Relaxed structures from a DFT study of gaseous HfCp2Cl2; name: dichlorobis(cyclopentadienyl)hafnium

They can include metastable forms and fragments. An ion may have rearranged or come apart. Learned potentials proposed many of the starting structures.

The cation of HfCp2Cl2 (10 C, 2 Cl, 10 H and 1 Hf atoms, charge +1, doublet), relaxed in ωB97X-D3(BJ):
23
pbc="F F F"
Hf 0.449 0.727 -0.061
C -1.932 0.842 -0.969
C -1.721 -0.524 -0.752
C -0.663 -0.973 -1.657
C -0.27 0.112 -2.429
C -1.069 1.249 -2.029
H -2.652 1.479 -0.455
H -2.295 -1.165 -0.083
H -0.302 -1.997 -1.756
H 0.483 0.115 -3.215
H -1.017 2.249 -2.464
C 1.934 -0.08 1.747
C 0.711 0.325 2.383
C -0.301 -0.555 1.976
C 0.289 -1.529 1.095
C 1.662 -1.215 0.948
H 2.903 0.41 1.857
H 0.598 1.17 3.062
H -1.339 -0.536 2.31
H -0.209 -2.412 0.696
H 2.387 -1.755 0.339
Cl 2.432 1.177 -1.219
Cl -0.079 2.884 0.677

The anion of HfCp2Cl2 (10 C, 2 Cl, 10 H and 1 Hf atoms, charge -1, doublet), relaxed in ωB97X-D3(BJ):
23
pbc="F F F"
Hf 0.314 0.471 -0.085
C -1.979 0.509 -0.954
C -1.504 -0.836 -1.036
C -0.455 -0.887 -2.008
C -0.319 0.423 -2.547
C -1.239 1.272 -1.907
H -2.783 0.881 -0.32
H -1.914 -1.685 -0.495
H 0.112 -1.767 -2.31
H 0.443 0.737 -3.257
H -1.307 2.351 -2.043
C 1.946 -0.182 1.724
C 0.899 0.479 2.391
C -0.301 -0.261 2.203
C 0.033 -1.415 1.428
C 1.423 -1.359 1.108
H 2.962 0.193 1.612
H 0.972 1.451 2.877
H -1.281 -0.007 2.606
H -0.642 -2.23 1.174
H 1.995 -2.095 0.544
Cl 2.521 1.027 -1.207
Cl 0.103 2.932 0.502
